Relaxed crystal structures

WMo3Se8 (P-6m2), relaxed in HSE06+D3:
{"group": "P-6m2", "cell": {"a": 3.232, "c": 25.007}, "sites": [["W", "1a", 0, 0, 0], ["Mo", "1b", 0, 0, 0.5], ["Mo", "2h", "1/3", "2/3", 0.2502], ["Se", "2g", 0, 0, 0.1841], ["Se", "2g", 0, 0, 0.3164], ["Se", "2h", "1/3", "2/3", 0.0668], ["Se", "2h", "1/3", "2/3", 0.4338]]}

WMoS4 (Pmmn), relaxed in HSE06+D3:
{"group": "Pmmn", "origin": 2, "cell": {"a": 11.92, "b": 3.117, "c": 5.397}, "sites": [["W", "2a", 0.25, 0.25, 0.084], ["Mo", "2b", 0.25, 0.75, 0.582], ["S", "4f", 0.1195, 0.25, 0.4166], ["S", "4f", 0.6195, 0.25, 0.0839]]}

WMo3S8 (P63/mmc), relaxed in HSE06+D3:
{"group": "P6_3/mmc", "cell": {"a": 6.229, "c": 11.909}, "sites": [["W", "2c", "1/3", "2/3", 0.25], ["Mo", "6h", 0.8329, 0.6658, 0.25], ["S", "4f", "1/3", "2/3", 0.6197], ["S", "12k", 0.8335, 0.667, 0.6196]]}

WMo3S8 (R3m), relaxed in HSE06+D3:
{"group": "R3m", "cell": {"a": 6.236, "c": 17.778}, "sites": [["W", "3a", 0, 0, 0], ["Mo", "9b", 0.5004, 0.4996, 0], ["S", "3a", 0, 0, 0.7538], ["S", "3a", 0, 0, 0.5795], ["S", "9b", 0.1668, 0.8332, 0.0872], ["S", "9b", 0.1668, 0.8332, 0.9127]]}

WMo3Se8 (P63/mmc), relaxed in HSE06+D3:
{"group": "P6_3/mmc", "cell": {"a": 6.466, "c": 12.504}, "sites": [["W", "2c", "1/3", "2/3", 0.25], ["Mo", "6h", 0.8329, 0.6658, 0.25], ["Se", "4f", "1/3", "2/3", 0.6174], ["Se", "12k", 0.8336, 0.6672, 0.6174]]}

WMo2S6 (Cmcm), relaxed in HSE06+D3:
{"group": "Cmcm", "cell": {"a": 9.348, "b": 5.395, "c": 11.912}, "sites": [["W", "4c", 0, 0.3333, 0.25], ["Mo", "8g", 0.3333, 0.3333, 0.25], ["S", "8f", 0, 0.3333, 0.6196], ["S", "16h", 0.3333, 0.3333, 0.6196]]}

CrWMo2S8 (Cmcm), relaxed in HSE06+D3:
{"group": "Cmcm", "cell": {"a": 6.201, "b": 10.748, "c": 11.903}, "sites": [["W", "4c", 0, 0.3332, 0.25], ["Cr", "4c", 0, 0.8326, 0.25], ["Mo", "8g", 0.2508, 0.0836, 0.25], ["S", "8f", 0, 0.6712, 0.3779], ["S", "8f", 0, 0.1666, 0.3807], ["S", "16h", 0.2434, 0.9146, 0.3778]]}

WMo3S8 (Pmmn), relaxed in HSE06+D3:
{"group": "Pmmn", "origin": 2, "cell": {"a": 11.912, "b": 6.23, "c": 5.393}, "sites": [["W", "2a", 0.25, 0.25, 0.3328], ["Mo", "2b", 0.25, 0.75, 0.3347], ["Mo", "4e", 0.25, -0.0005, 0.8329], ["S", "4f", 0.1197, 0.25, 0.6664], ["S", "4f", 0.6197, 0.25, 0.3328], ["S", "8g", 0.1196, -0.0004, 0.1666]]}
